Relaxed structures from a DFT study of the aqueous cleavage of the P-O bond of PH(O)(OCH2CH3)-OCH2CH3 by acid hydrolysis with H3O⁺; 3 further explicit waters

They can include metastable forms and fragments. Learned potentials proposed many of the starting structures.

The reactants' complex (4 C, 20 H, 7 O and 1 P atoms, charge +1, singlet), relaxed in B3LYP-D4 in a continuum of water:
32
pbc="F F F"
C 1.969 -1.078 2.814
C 0.659 -0.345 2.651
O 0.2 -0.517 1.267
P -1.316 -0.287 0.868
O -1.837 1.078 1.107
O -1.345 -0.665 -0.662
C -0.886 -1.968 -1.163
C -1.529 -2.219 -2.505
O -0.102 3.175 0.935
O -1.184 1.525 -2.485
O 0.902 2.44 -1.293
O 2.125 0.262 -0.69
H 2.333 -0.938 3.843
H 1.844 -2.156 2.631
H 2.729 -0.684 2.122
H 0.763 0.735 2.828
H -0.116 -0.744 3.322
H -2.028 -1.279 1.546
H 0.21 -1.919 -1.23
H -1.164 -2.736 -0.426
H -1.256 -1.433 -3.226
H -1.174 -3.184 -2.897
H -2.625 -2.259 -2.418
H -1.35 0.723 -1.947
H -0.587 4.014 0.892
H -0.788 2.472 1.059
H -1.034 1.202 -3.387
H 0.094 2.109 -1.832
H 0.518 2.798 -0.403
H 1.447 1.604 -1.061
H 2.988 0.381 -0.263
H 1.541 -0.108 0.004

The products' complex (4 C, 20 H, 7 O and 1 P atoms, charge +1, singlet), relaxed in B3LYP-D4 in a continuum of water:
32
pbc="F F F"
C 1.027 0.097 -3.032
C -0.046 -0.009 -1.975
O -1.084 0.983 -2.259
P -2.004 1.593 -1.132
O -2.84 0.42 -0.529
O -0.254 -0.838 2.193
C -0.094 -1.927 1.25
C 1.355 -2.142 0.863
O 2.718 1.428 0.068
O -1.272 2.396 -0.103
O -2.843 0.041 1.975
O 0.541 1.515 1.446
H 1.507 1.087 -3.009
H 0.613 -0.076 -4.038
H 1.797 -0.667 -2.839
H -0.53 -0.996 -1.976
H 0.36 0.182 -0.973
H -2.867 2.369 -1.898
H -0.702 -1.643 0.381
H -0.533 -2.833 1.695
H 1.425 -2.97 0.14
H 1.776 -1.239 0.395
H 1.966 -2.403 1.742
H 2.64 0.79 -0.661
H 3.48 1.123 0.588
H 0.124 -1.085 3.053
H 0.272 0.578 1.736
H -2.846 0.304 0.504
H -2.972 0.863 2.475
H -1.927 -0.26 2.192
H -0.196 1.868 0.82
H 1.407 1.451 0.908

An intermediate (4 C, 20 H, 7 O and 1 P atoms, charge +1, singlet), relaxed in B3LYP-D4 in a continuum of water:
32
pbc="F F F"
C 2.333 -1.839 -0.917
C 1.701 -1.072 -2.06
O 0.333 -0.697 -1.741
P -0.003 0.647 -0.948
O -0.601 1.923 -1.71
O -0.053 0.589 0.661
C 0.924 1.293 1.481
C 0.433 2.686 1.813
O -3.157 1.201 0.851
O -1.71 -0.03 -0.903
O -0.268 -2.107 1.699
O -1.969 -2.499 -0.364
H 2.424 -1.21 -0.019
H 1.737 -2.73 -0.664
H 3.342 -2.167 -1.212
H 1.616 -1.685 -2.967
H 2.274 -0.166 -2.307
H 1.288 1.188 -1.019
H 1.033 0.671 2.38
H 1.89 1.31 0.954
H 0.345 3.302 0.905
H -0.549 2.646 2.309
H 1.148 3.173 2.495
H -2.559 1.757 1.378
H -0.175 -1.176 1.414
H -3.796 1.819 0.461
H -1.55 1.899 -1.924
H -2.304 0.45 -0.225
H 0.609 -2.493 1.556
H -1.337 -2.551 0.4
H -1.602 -3.08 -1.049
H -1.795 -1.05 -0.729

An intermediate (4 C, 20 H, 7 O and 1 P atoms, charge +1, singlet), relaxed in B3LYP-D4 in a continuum of water:
32
pbc="F F F"
C 3.567 -1.819 -2.333
C 2.458 -0.9 -1.858
O 1.952 -1.391 -0.606
P 0.576 -0.842 0.132
O -0.348 -1.278 -1.116
O -0.929 -0.455 1.006
C -0.893 -0.336 2.436
C -2.261 -0.643 3.013
O 1.092 0.666 0.171
O -1.46 1.22 -2.502
O -0.314 2.898 0.998
O -2.219 1.448 -0.056
H 3.19 -2.841 -2.494
H 4.386 -1.861 -1.597
H 3.978 -1.448 -3.285
H 1.643 -0.861 -2.598
H 2.835 0.126 -1.716
H 0.871 -1.702 1.186
H -0.139 -1.041 2.829
H -0.57 0.683 2.708
H -3.019 0.055 2.624
H -2.571 -1.67 2.763
H -2.235 -0.544 4.109
H 0.501 1.369 0.537
H -1.299 -1.236 -0.922
H -0.884 0.435 -2.467
H -1.987 1.379 -1.055
H -2.15 1.001 -3.149
H 0.037 3.709 0.597
H -0.38 3.081 1.95
H -1.785 0.611 0.385
H -1.644 2.187 0.309

A reactant or product on its own (4 C, 11 H, 3 O and 1 P atoms, singlet), relaxed in B3LYP-D4 in a continuum of water:
19
pbc="F F F"
C 1.199 1.313 1.41
C -0.09 2.078 1.197
O -1.121 1.257 0.568
P -1.169 0.896 -0.97
O -0.802 1.988 -1.898
O -0.235 -0.361 -1.214
C -0.36 -1.584 -0.429
C 0.434 -2.672 -1.114
H 1.666 1.032 0.453
H 1.025 0.401 2.001
H 1.906 1.954 1.96
H -0.536 2.389 2.15
H 0.062 2.971 0.574
H -2.476 0.422 -1.073
H -1.427 -1.846 -0.356
H 0.022 -1.376 0.581
H 0.364 -3.599 -0.524
H 0.043 -2.872 -2.124
H 1.496 -2.392 -1.193

A reactant or product on its own (2 C, 7 H, 3 O and 1 P atoms, singlet), relaxed in B3LYP-D4 in a continuum of water:
13
pbc="F F F"
C 2.056 -0.423 -0.458
C 0.844 0.264 0.125
O -0.347 -0.283 -0.523
P -1.811 0.184 -0.187
O -2.099 1.633 -0.285
O -2.049 -0.417 1.271
H 2.021 -1.508 -0.276
H 2.125 -0.247 -1.543
H 2.963 -0.02 0.017
H 0.756 0.085 1.207
H 0.862 1.349 -0.057
H -2.543 -0.61 -1.065
H -2.776 -0.007 1.774
